Relaxed structures: Pm-3m KMgF3(100) on R-3 La4Ti3O12(10-14)

4 cells of KMgF3(100) on 1 of La4Ti3O12(10-14), with [011] along [1-210]; the film is strained by −0.7% and −3.3% in the plane and +1.5% along its normal. The learned potential PET-MAD placed the film on the substrate, for up to three pairs of terminations. DFT then relaxed up to 6 Å on each side of the interface, with the rest of the substrate held and the rest of the film rigid, and the same atoms of each slab alone.

The interface (60 F, 20 K, 20 La, 20 Mg, 60 O and 15 Ti atoms), relaxed in r2SCAN+rVV10:
195
Lattice="5.5496 0 0 0 10.8004 0 0 0 53.76" pbc="T T F"
O 0.248 5.388 6.958
O 3.499 6.895 7.238
La 2.281 4.884 7.628
Ti 5.168 6.651 8.112
O 5.436 8.558 8.51
O 1.618 10.687 8.526
La 2.636 8.349 8.845
O 1.369 6.355 9.122
O 1.364 3.321 9.187
O 3.977 3.528 9.533
Ti 0.116 10.243 9.452
O 4.219 6.295 9.654
La 2.8 1.381 10.021
O 5.262 1.197 10.097
O 3.785 9.83 10.326
Ti 0.018 3.215 10.388
O 1.006 9.719 10.93
La 2.8 4.988 11.168
O 2.484 7.594 11.273
O 0.377 4.798 11.379
La 0.034 7.266 11.427
O 1.51 2.439 11.748
O 4.236 2.857 12.131
Ti 2.813 9.216 12.064
O 3.073 0.432 12.572
La 5.547 0.335 12.68
O 4.377 8.87 12.945
O 4.01 6.045 12.993
Ti 2.775 2.246 13.224
O 1.173 6.421 13.503
O 1.539 9.247 13.456
La 0 4.16 13.804
O 2.454 4.064 13.872
O 1.229 1.687 14.286
Ti 2.775 6.063 14.391
O 4.001 2.016 14.732
La 0 7.913 15.018
O 5.183 10.452 15.091
O 3.141 7.691 15.226
La 2.775 10.23 15.299
O 4.324 5.327 15.585
Ti 0 1.28 15.926
O 1.546 5.656 16.032
O 0.32 3.279 16.445
La 2.775 3.184 16.513
O 1.602 0.922 16.814
O 1.236 8.897 16.861
Ti 0 5.097 17.093
O 4.314 1.298 17.325
O 3.948 9.273 17.372
O 5.229 6.916 17.741
La 2.775 7.011 17.672
O 4.004 4.538 18.154
Ti 0 8.914 18.26
O 1.226 4.868 18.601
La 2.775 10.764 18.886
O 2.409 2.503 18.96
O 0.366 10.543 19.095
La 0 2.282 19.168
O 1.549 8.179 19.454
Ti 2.775 4.132 19.795
O 4.321 8.508 19.9
O 3.095 6.13 20.314
La 0 6.035 20.382
O 4.01 0.948 20.73
O 4.377 3.773 20.683
Ti 2.775 7.949 20.962
O 1.536 4.161 21.176
O 1.157 1.31 21.282
La 0 9.839 21.51
O 2.471 9.764 21.626
Ti 2.741 0.978 22.139
O 1.329 7.335 22.071
O 4.06 7.776 22.417
La 5.501 2.889 22.725
O 5.159 5.401 22.82
O 3.071 2.592 22.925
La 2.765 5.206 23.025
O 4.497 0.416 23.267
Ti 5.524 6.992 23.795
O 1.744 0.384 23.901
La 2.758 8.846 24.142
O 0.295 8.998 24.096
O 1.269 3.893 24.471
O 1.564 6.663 24.684
Ti 5.425 10.758 24.748
O 4.138 6.909 24.942
O 4.074 3.853 25.097
La 2.884 1.842 25.441
O 0.054 1.663 25.655
O 3.951 10.293 25.713
Ti 0.246 3.667 25.945
La 3 5.53 26.564
O 1.937 3.378 26.918
O 5.411 5.16 26.891
F 3.812 1.71 28.333
F 3.896 7.124 28.426
F 1.318 6.95 28.503
F 0.966 9.698 28.604
Mg 5.153 0.326 28.713
Mg 2.348 2.995 28.813
F 3.701 4.497 28.839
Mg 5.349 5.703 28.779
Mg 2.448 8.467 28.811
F 3.756 9.82 28.835
F 1.023 1.583 28.886
F 1.046 4.354 29.281
K 5.191 8.483 30.729
K 2.38 0.302 30.757
F 5.122 0.336 30.754
F 2.566 2.882 30.804
K 5.175 2.993 30.796
K 2.47 5.72 30.84
F 5.153 5.919 30.765
F 2.405 8.374 30.758
F 1.041 4.378 32.734
F 1.027 9.775 32.748
Mg 5.185 0.326 32.78
F 1.027 1.672 32.782
Mg 2.431 3.012 32.783
F 3.821 4.379 32.779
Mg 5.201 5.743 32.774
F 1.037 7.084 32.806
F 3.806 7.087 32.817
Mg 2.418 8.426 32.796
F 3.802 9.769 32.765
F 3.808 1.661 32.854
K 2.421 0.327 34.793
F 5.196 0.327 34.793
F 2.421 3.027 34.793
K 5.196 3.027 34.793
K 2.421 5.727 34.793
F 5.196 5.727 34.793
F 2.421 8.428 34.793
K 5.196 8.428 34.793
Mg 5.196 0.327 36.796
F 1.034 1.677 36.796
F 3.809 1.677 36.796
Mg 2.421 3.027 36.796
F 1.034 4.377 36.796
F 3.809 4.377 36.796
Mg 5.196 5.727 36.796
F 1.034 7.077 36.796
F 3.809 7.077 36.796
Mg 2.421 8.428 36.796
F 1.034 9.777 36.796
F 3.809 9.777 36.796
K 2.421 0.327 38.8
F 5.196 0.327 38.8
F 2.421 3.027 38.8
K 5.196 3.027 38.8
K 2.421 5.727 38.8
F 5.196 5.727 38.8
F 2.421 8.428 38.8
K 5.196 8.428 38.8
Mg 5.196 0.327 40.803
F 1.034 1.677 40.803
F 3.809 1.677 40.803
Mg 2.421 3.027 40.803
F 1.034 4.377 40.803
F 3.809 4.377 40.803
Mg 5.196 5.727 40.803
F 1.034 7.077 40.803
F 3.809 7.077 40.803
Mg 2.421 8.428 40.803
F 1.034 9.777 40.803
F 3.809 9.777 40.803
K 2.417 0.324 42.806
F 5.195 0.328 42.81
F 2.42 3.028 42.81
K 5.192 3.024 42.806
K 2.417 5.724 42.806
F 5.195 5.728 42.81
F 2.42 8.428 42.81
K 5.192 8.425 42.806
Mg 5.195 0.328 44.824
F 1.034 1.678 44.812
F 3.808 1.678 44.814
Mg 2.42 3.028 44.824
F 1.033 4.378 44.814
F 3.808 4.378 44.812
Mg 5.195 5.728 44.824
F 1.034 7.078 44.812
F 3.808 7.078 44.814
Mg 2.42 8.428 44.824
F 1.033 9.778 44.814
F 3.808 9.778 44.812
K 2.422 0.33 46.781
F 5.194 0.33 46.829
F 2.42 3.03 46.829
K 5.197 3.03 46.781
K 2.422 5.73 46.781
F 5.194 5.73 46.829
F 2.42 8.43 46.829
K 5.197 8.43 46.781

The strained slab of Pm-3m KMgF3(100) alone (60 F, 20 K and 20 Mg atoms), relaxed in r2SCAN+rVV10:
100
Lattice="5.5496 0 0 0 10.8004 0 0 0 32" pbc="T T F"
F 1.03 1.689 6.939
F 3.805 1.686 6.939
F 1.029 4.386 6.944
F 3.804 4.389 6.944
F 1.029 7.09 6.942
F 3.804 7.085 6.94
F 1.031 9.787 6.945
F 3.806 9.789 6.942
Mg 5.194 0.338 7.063
Mg 2.419 3.037 7.062
Mg 5.193 5.738 7.063
Mg 2.419 8.438 7.064
K 2.419 0.336 8.965
F 5.192 0.339 9.02
F 2.419 3.034 9.02
K 5.194 3.039 8.958
K 2.417 5.737 8.962
F 5.191 5.739 9.02
F 2.418 8.436 9.02
K 5.195 8.438 8.963
Mg 5.195 0.336 11.023
F 1.032 1.684 11.015
F 3.808 1.686 11.014
Mg 2.42 3.035 11.024
F 1.031 4.385 11.01
F 3.806 4.386 11.013
Mg 5.195 5.736 11.023
F 1.033 7.085 11.015
F 3.808 7.086 11.016
Mg 2.42 8.436 11.025
F 1.031 9.784 11.013
F 3.805 9.788 11.013
K 2.419 0.335 13.025
F 5.194 0.335 13.025
F 2.419 3.035 13.025
K 5.194 3.035 13.025
K 2.419 5.736 13.025
F 5.194 5.736 13.025
F 2.419 8.436 13.025
K 5.194 8.436 13.025
Mg 5.194 0.335 15.028
F 1.031 1.685 15.028
F 3.806 1.685 15.028
Mg 2.419 3.035 15.028
F 1.031 4.386 15.028
F 3.806 4.386 15.028
Mg 5.194 5.736 15.028
F 1.031 7.086 15.028
F 3.806 7.086 15.028
Mg 2.419 8.436 15.028
F 1.031 9.786 15.028
F 3.806 9.786 15.028
K 2.419 0.335 17.032
F 5.194 0.335 17.032
F 2.419 3.035 17.032
K 5.194 3.035 17.032
K 2.419 5.736 17.032
F 5.194 5.736 17.032
F 2.419 8.436 17.032
K 5.194 8.436 17.032
Mg 5.194 0.335 19.036
F 1.031 1.685 19.036
F 3.806 1.685 19.036
Mg 2.419 3.035 19.036
F 1.031 4.386 19.036
F 3.806 4.386 19.036
Mg 5.194 5.736 19.036
F 1.031 7.086 19.036
F 3.806 7.086 19.036
Mg 2.419 8.436 19.036
F 1.031 9.786 19.036
F 3.806 9.786 19.036
K 2.414 0.332 21.038
F 5.192 0.336 21.043
F 2.417 3.036 21.043
K 5.189 3.033 21.038
K 2.414 5.733 21.038
F 5.192 5.736 21.043
F 2.417 8.436 21.043
K 5.189 8.433 21.038
F 1.031 1.686 23.045
F 3.805 1.686 23.046
F 1.031 4.386 23.046
F 3.806 4.386 23.045
F 1.031 7.086 23.045
F 3.805 7.086 23.046
F 1.031 9.786 23.046
F 3.806 9.786 23.045
Mg 5.193 0.336 23.056
Mg 2.418 3.037 23.056
Mg 5.193 5.737 23.056
Mg 2.418 8.437 23.056
K 2.419 0.338 25.014
K 5.194 3.038 25.014
K 2.419 5.739 25.014
K 5.194 8.439 25.014
F 5.192 0.338 25.061
F 2.417 3.038 25.061
F 5.192 5.738 25.061
F 2.417 8.438 25.061

The interface (60 F, 20 K, 20 La, 20 Mg, 60 O and 15 Ti atoms), relaxed in r2SCAN+rVV10:
195
Lattice="5.5496 0 0 0 10.8004 0 0 0 53.76" pbc="T T F"
O 5.124 5.248 7.029
La 5.199 3.057 7.523
O 4.414 0.734 8.057
Ti 5.392 6.598 8.215
O 5.278 8.518 8.175
O 1.58 10.659 8.35
La 2.609 8.466 8.881
O 1.194 3.181 9.055
O 1.391 6.423 9.085
Ti 5.471 10.429 9.055
O 4.096 3.354 9.472
O 4.173 6.457 9.521
La 2.748 1.23 9.907
O 3.855 9.797 10.289
O 0.038 1.12 10.356
Ti 0.077 3.112 10.631
O 1.105 9.56 10.738
La 2.774 5.04 10.864
O 2.547 7.534 11.248
O 0.352 4.849 11.262
La 0.008 7.34 11.451
O 1.744 2.701 11.638
Ti 2.744 9.196 11.979
O 4.412 2.777 12.141
O 2.99 0.451 12.438
La 5.545 0.202 12.576
O 4.01 6.045 12.947
O 4.377 8.87 12.9
Ti 2.775 2.246 13.179
O 1.539 9.247 13.411
O 1.173 6.421 13.458
O 2.454 4.064 13.827
La 0 4.16 13.758
O 1.229 1.687 14.24
Ti 2.775 6.063 14.346
O 4.001 2.016 14.687
La 0 7.913 14.972
O 5.183 10.452 15.046
O 3.141 7.691 15.181
La 2.775 10.23 15.254
O 4.324 5.327 15.54
Ti 0 1.28 15.881
O 1.546 5.656 15.986
O 0.32 3.279 16.4
La 2.775 3.184 16.468
O 1.602 0.922 16.769
O 1.236 8.897 16.816
Ti 0 5.097 17.048
O 4.314 1.298 17.279
O 3.948 9.273 17.327
La 2.775 7.011 17.627
O 5.229 6.916 17.695
O 4.004 4.538 18.109
Ti 0 8.914 18.215
O 1.226 4.868 18.555
La 2.775 10.764 18.841
O 2.409 2.503 18.915
O 0.366 10.543 19.049
La 0 2.282 19.123
O 1.549 8.179 19.409
Ti 2.775 4.132 19.749
O 4.321 8.508 19.855
La 0 6.035 20.337
O 3.095 6.13 20.269
O 4.377 3.773 20.637
O 4.01 0.948 20.685
Ti 2.775 7.949 20.916
O 1.199 1.273 21.19
O 1.55 4.184 21.153
La 5.548 9.914 21.515
O 2.546 9.742 21.653
O 1.198 7.378 21.961
Ti 2.802 0.988 22.108
O 3.906 7.585 22.46
La 5.523 2.795 22.6
O 3.065 2.637 22.841
O 5.183 5.347 22.891
La 2.762 5.136 23.188
O 4.458 0.538 23.332
Ti 5.493 7.05 23.573
O 1.683 0.464 23.805
O 0.162 9.072 23.802
La 2.779 8.966 24.143
O 1.289 3.637 24.443
O 1.577 6.834 24.589
Ti 0.019 10.598 24.964
O 4.055 3.787 25.093
O 4.479 7.089 25.136
La 2.865 1.715 25.283
O 3.933 10.351 25.688
Ti 0.122 3.556 25.801
O 0.181 1.677 25.928
O 1.095 9.669 26.194
La 0.631 7.192 26.694
O 0.734 4.858 26.893
F 2.417 0.837 28.144
Mg 0.98 10.27 28.122
F 5.08 8.725 28.449
F 2.243 8.79 28.598
F 2.238 6.223 28.717
F 5.135 0.632 28.812
Mg 0.965 4.66 28.812
F 5.042 6.191 28.833
Mg 3.771 1.993 28.893
F 5.119 3.321 28.861
F 2.42 3.381 28.871
Mg 3.635 7.52 28.939
K 3.774 10.151 30.749
F 3.675 1.946 30.826
K 0.956 1.975 30.751
K 3.728 4.731 30.776
F 0.959 4.783 30.791
K 0.923 7.529 30.8
F 3.69 7.523 30.835
F 1.042 10.146 30.799
F 5.125 0.7 32.813
Mg 3.728 2.038 32.834
F 2.343 3.398 32.8
F 5.11 3.399 32.783
Mg 0.954 4.748 32.803
F 2.345 6.099 32.803
F 5.114 6.106 32.797
Mg 3.725 7.456 32.85
F 5.116 8.803 32.805
Mg 0.969 10.153 32.793
F 2.351 0.695 32.855
F 2.341 8.791 32.851
K 0.957 2.048 34.826
F 3.732 2.048 34.826
F 0.957 4.748 34.826
K 3.732 4.748 34.826
K 0.957 7.448 34.826
F 3.732 7.448 34.826
F 0.957 10.148 34.826
K 3.732 10.148 34.826
F 2.344 0.698 36.83
F 5.119 0.698 36.83
Mg 3.732 2.048 36.83
F 2.344 3.398 36.83
F 5.119 3.398 36.83
Mg 0.957 4.748 36.83
F 2.344 6.098 36.83
F 5.119 6.098 36.83
Mg 3.732 7.448 36.83
F 2.344 8.798 36.83
F 5.119 8.798 36.83
Mg 0.957 10.148 36.83
K 0.957 2.048 38.833
F 3.732 2.048 38.833
F 0.957 4.748 38.833
K 3.732 4.748 38.833
K 0.957 7.448 38.833
F 3.732 7.448 38.833
F 0.957 10.148 38.833
K 3.732 10.148 38.833
F 2.344 0.698 40.837
F 5.119 0.698 40.837
Mg 3.732 2.048 40.837
F 2.344 3.398 40.837
F 5.119 3.398 40.837
Mg 0.957 4.748 40.837
F 2.344 6.098 40.837
F 5.119 6.098 40.837
Mg 3.732 7.448 40.837
F 2.344 8.798 40.837
F 5.119 8.798 40.837
Mg 0.957 10.148 40.837
K 0.952 2.045 42.84
F 3.73 2.049 42.844
F 0.956 4.749 42.844
K 3.727 4.745 42.84
K 0.952 7.445 42.84
F 3.73 7.449 42.844
F 0.956 10.149 42.844
K 3.727 10.145 42.84
F 2.344 0.699 44.846
F 5.118 0.698 44.848
F 2.344 3.398 44.848
F 5.119 3.399 44.846
F 2.344 6.099 44.846
F 5.118 6.099 44.848
F 2.344 8.799 44.848
F 5.119 8.799 44.846
Mg 3.731 2.049 44.858
Mg 0.956 4.749 44.858
Mg 3.731 7.449 44.858
Mg 0.956 10.149 44.858
K 0.957 2.051 46.815
K 3.732 4.751 46.815
K 0.957 7.451 46.815
K 3.732 10.151 46.815
F 3.73 2.051 46.862
F 0.955 4.751 46.862
F 3.73 7.451 46.862
F 0.955 10.151 46.862

The interface (60 F, 20 K, 20 La, 20 Mg, 60 O and 15 Ti atoms), relaxed in r2SCAN+rVV10:
195
Lattice="5.5496 0 0 0 10.8004 0 0 0 53.76" pbc="T T F"
O 5.124 5.248 7.053
La 5.199 3.057 7.548
O 4.414 0.734 8.081
Ti 5.392 6.598 8.239
O 5.278 8.518 8.199
O 1.58 10.659 8.374
La 2.609 8.466 8.905
O 1.194 3.181 9.079
O 1.391 6.423 9.109
Ti 5.471 10.429 9.079
O 4.096 3.354 9.496
O 4.173 6.457 9.545
La 2.748 1.23 9.931
O 3.855 9.797 10.313
O 0.038 1.12 10.38
Ti 0.077 3.112 10.655
O 1.105 9.56 10.762
La 2.774 5.04 10.888
O 0.352 4.849 11.286
O 2.547 7.534 11.273
La 0.008 7.34 11.475
O 1.744 2.701 11.662
Ti 2.744 9.196 12.003
O 4.412 2.777 12.165
O 2.99 0.451 12.463
La 5.545 0.202 12.6
O 4.377 8.87 12.924
O 4.01 6.045 12.971
Ti 2.775 2.246 13.203
O 1.539 9.247 13.435
O 1.173 6.421 13.482
La 0 4.16 13.783
O 2.454 4.064 13.851
O 1.229 1.687 14.264
Ti 2.775 6.063 14.37
O 4.001 2.016 14.711
La 0 7.913 14.996
O 5.183 10.452 15.07
O 3.141 7.691 15.205
La 2.775 10.23 15.278
O 4.324 5.327 15.564
Ti 0 1.28 15.905
O 1.546 5.656 16.01
O 0.32 3.279 16.424
La 2.775 3.184 16.492
O 1.602 0.922 16.793
O 1.236 8.897 16.84
Ti 0 5.097 17.072
O 4.314 1.298 17.303
O 3.948 9.273 17.351
O 5.229 6.916 17.719
La 2.775 7.011 17.651
O 4.004 4.538 18.133
Ti 0 8.914 18.239
O 1.226 4.868 18.58
O 2.409 2.503 18.939
La 2.775 10.764 18.865
La 0 2.282 19.147
O 0.366 10.543 19.073
O 1.549 8.179 19.433
Ti 2.775 4.132 19.773
O 4.321 8.508 19.879
O 3.095 6.13 20.293
La 0 6.035 20.361
O 4.01 0.948 20.709
O 4.377 3.773 20.661
Ti 2.775 7.949 20.941
O 1.206 1.334 21.223
O 1.545 4.163 21.189
La 5.537 9.916 21.54
O 2.466 9.785 21.654
O 1.216 7.37 21.981
Ti 2.794 1.022 22.131
O 4.009 7.709 22.362
La 0.08 2.889 22.683
O 5.163 5.298 22.953
O 3.153 2.643 23.051
Ti 5.512 7.051 23.449
O 4.182 0.306 23.489
La 2.808 5.16 23.703
O 1.473 0.637 23.755
O 0.235 9.032 23.887
La 2.783 9.004 24.118
O 1.446 6.893 24.634
O 1.198 3.618 24.832
O 4.185 7.023 24.854
Ti 0.034 10.716 24.989
La 2.862 1.682 25.338
O 3.824 3.93 25.609
O 5.304 1.625 25.837
O 4.205 9.821 25.939
O 1.373 9.972 26.075
Ti 5.519 3.831 26.198
La 0.108 7.853 26.354
O 0.364 5.439 26.781
F 5.531 3.334 28.247
K 0.007 0.724 28.34
F 2.768 1.161 28.385
K 2.741 3.927 28.397
K 2.808 9.262 28.351
F 2.814 6.558 28.697
F 5.535 8.803 28.651
K 5.512 6.265 29.06
Mg 2.769 0.966 30.435
F 1.37 2.271 30.54
F 1.402 10.379 30.457
F 4.153 10.394 30.46
F 4.156 2.277 30.55
Mg 5.54 3.56 30.599
F 1.393 4.921 30.573
F 4.131 4.915 30.593
Mg 2.766 6.366 30.642
Mg 5.545 9.047 30.631
F 1.357 7.674 30.77
F 4.168 7.688 30.793
F 2.766 0.925 32.556
K 5.543 0.936 32.573
K 2.767 3.598 32.594
F 5.545 3.619 32.598
F 2.762 6.276 32.629
K 2.767 9.07 32.598
F 5.547 9.114 32.62
K 5.541 6.328 32.668
Mg 2.767 0.933 34.614
F 1.38 2.283 34.614
F 4.154 2.283 34.614
Mg 5.542 3.633 34.614
F 1.38 4.983 34.614
F 4.154 4.983 34.614
Mg 2.767 6.333 34.614
F 1.38 7.683 34.614
F 4.154 7.683 34.614
Mg 5.542 9.033 34.614
F 1.38 10.383 34.614
F 4.154 10.383 34.614
F 2.767 0.933 36.618
K 5.542 0.933 36.618
K 2.767 3.633 36.618
F 5.542 3.633 36.618
F 2.767 6.333 36.618
K 5.542 6.333 36.618
K 2.767 9.033 36.618
F 5.542 9.033 36.618
Mg 2.767 0.933 38.622
F 1.38 2.283 38.622
F 4.154 2.283 38.622
Mg 5.542 3.633 38.622
F 1.38 4.983 38.622
F 4.154 4.983 38.622
Mg 2.767 6.333 38.622
F 1.38 7.683 38.622
F 4.154 7.683 38.622
Mg 5.542 9.033 38.622
F 1.38 10.383 38.622
F 4.154 10.383 38.622
F 2.767 0.933 40.625
K 5.542 0.933 40.625
K 2.767 3.633 40.625
F 5.542 3.633 40.625
F 2.767 6.333 40.625
K 5.542 6.333 40.625
K 2.767 9.033 40.625
F 5.542 9.033 40.625
Mg 2.77 0.933 42.626
F 1.379 2.281 42.636
F 4.154 2.284 42.634
Mg 5.545 3.634 42.626
F 1.38 4.984 42.634
F 4.154 4.981 42.636
Mg 2.77 6.334 42.626
F 1.379 7.681 42.636
F 4.154 7.684 42.634
Mg 5.545 9.034 42.626
F 1.38 10.384 42.634
F 4.154 10.381 42.636
F 2.767 0.934 44.629
F 5.542 3.634 44.629
F 2.767 6.334 44.629
F 5.542 9.034 44.629
K 5.541 0.934 44.681
K 2.766 3.634 44.681
K 5.541 6.334 44.681
K 2.766 9.034 44.681
Mg 2.766 0.934 46.585
Mg 5.541 3.634 46.585
Mg 2.766 6.334 46.585
Mg 5.541 9.034 46.585
F 1.376 2.281 46.704
F 4.152 2.285 46.702
F 1.377 4.985 46.702
F 4.151 4.981 46.704
F 1.376 7.682 46.704
F 4.152 7.685 46.702
F 1.377 10.385 46.702
F 4.151 10.382 46.704

The strained slab of Pm-3m KMgF3(100) alone (60 F, 20 K and 20 Mg atoms), relaxed in r2SCAN+rVV10:
100
Lattice="5.5496 0 0 0 10.8004 0 0 0 32" pbc="T T F"
F 2.768 0.936 6.944
F 5.543 3.635 6.943
F 2.767 6.337 6.943
F 5.541 9.036 6.944
K 5.542 0.936 6.997
K 2.767 3.636 6.998
K 5.545 6.337 6.996
K 2.771 9.037 6.998
Mg 2.768 0.935 8.94
Mg 5.543 3.636 8.939
Mg 2.768 6.336 8.939
Mg 5.543 9.036 8.94
F 1.38 2.285 8.96
F 4.155 2.286 8.959
F 1.381 4.985 8.959
F 4.156 4.986 8.958
F 1.38 7.685 8.959
F 4.155 7.686 8.96
F 1.381 10.385 8.959
F 4.156 10.386 8.96
F 2.768 0.935 10.959
K 5.543 0.935 10.967
K 2.769 3.636 10.967
F 5.542 3.636 10.959
F 2.768 6.335 10.959
K 5.544 6.335 10.967
K 2.768 9.035 10.967
F 5.543 9.036 10.959
Mg 2.768 0.935 12.968
F 1.381 2.285 12.968
F 4.155 2.285 12.968
Mg 5.543 3.635 12.968
F 1.381 4.985 12.968
F 4.155 4.985 12.968
Mg 2.768 6.335 12.968
F 1.381 7.685 12.968
F 4.155 7.685 12.968
Mg 5.543 9.036 12.968
F 1.381 10.386 12.968
F 4.155 10.386 12.968
F 2.768 0.935 14.972
K 5.543 0.935 14.972
K 2.768 3.635 14.972
F 5.543 3.635 14.972
F 2.768 6.335 14.972
K 5.543 6.335 14.972
K 2.768 9.036 14.972
F 5.543 9.036 14.972
Mg 2.768 0.935 16.975
F 1.381 2.285 16.975
F 4.155 2.285 16.975
Mg 5.543 3.635 16.975
F 1.381 4.985 16.975
F 4.155 4.985 16.975
Mg 2.768 6.335 16.975
F 1.381 7.685 16.975
F 4.155 7.685 16.975
Mg 5.543 9.036 16.975
F 1.381 10.386 16.975
F 4.155 10.386 16.975
F 2.768 0.935 18.979
K 5.543 0.935 18.979
K 2.768 3.635 18.979
F 5.543 3.635 18.979
F 2.768 6.335 18.979
K 5.543 6.335 18.979
K 2.768 9.036 18.979
F 5.543 9.036 18.979
Mg 2.771 0.936 20.98
F 1.38 2.283 20.989
F 4.155 2.287 20.988
Mg 5.546 3.636 20.98
F 1.381 4.987 20.988
F 4.155 4.983 20.989
Mg 2.771 6.336 20.98
F 1.38 7.684 20.989
F 4.155 7.687 20.988
Mg 5.546 9.036 20.98
F 1.381 10.387 20.988
F 4.155 10.384 20.989
F 2.768 0.936 22.983
K 5.542 0.936 23.035
K 2.767 3.636 23.035
F 5.543 3.637 22.983
F 2.768 6.337 22.983
K 5.542 6.336 23.035
K 2.767 9.036 23.035
F 5.543 9.037 22.983
Mg 2.767 0.936 24.939
Mg 5.542 3.636 24.939
Mg 2.767 6.336 24.939
Mg 5.542 9.037 24.939
F 1.377 2.284 25.057
F 4.153 2.287 25.056
F 1.378 4.987 25.056
F 4.152 4.984 25.057
F 1.377 7.684 25.057
F 4.153 7.688 25.056
F 1.378 10.388 25.056
F 4.152 10.384 25.057
